Relaxed crystal structures

GdAl2Si2 (P-3m1), relaxed in r2SCAN:
{"group": "P-3m1", "cell": {"a": 4.185, "c": 6.676}, "sites": [["Gd", "1a", 0, 0, 0], ["Al", "2d", "1/3", "2/3", 0.359], ["Si", "2d", "1/3", "2/3", 0.737]]}

Li3GdP2 (P-3m1), relaxed in r2SCAN:
{"group": "P-3m1", "cell": {"a": 4.127, "c": 6.664}, "sites": [["Li", "1a", 0, 0, 0], ["Li", "2d", "1/3", "2/3", 0.1445], ["Gd", "1b", 0, 0, 0.5], ["P", "2d", "1/3", "2/3", 0.7541]]}

Gd2ZrN3 (P-3m1), relaxed in r2SCAN:
{"group": "P-3m1", "cell": {"a": 3.394, "c": 8.444}, "sites": [["Gd", "2d", "1/3", "2/3", 0.3298], ["Zr", "1a", 0, 0, 0], ["N", "1b", 0, 0, 0.5], ["N", "2d", "1/3", "2/3", 0.8534]]}

Li3GdAs2 (P-3m1), relaxed in r2SCAN:
{"group": "P-3m1", "cell": {"a": 4.244, "c": 6.829}, "sites": [["Li", "1a", 0, 0, 0], ["Li", "2d", "1/3", "2/3", 0.1453], ["Gd", "1b", 0, 0, 0.5], ["As", "2d", "1/3", "2/3", 0.7528]]}

Li3GdSb2 (P-3m1), relaxed in r2SCAN:
{"group": "P-3m1", "cell": {"a": 4.551, "c": 7.237}, "sites": [["Li", "1a", 0, 0, 0], ["Li", "2d", "1/3", "2/3", 0.1466], ["Gd", "1b", 0, 0, 0.5], ["Sb", "2d", "1/3", "2/3", 0.7503]]}
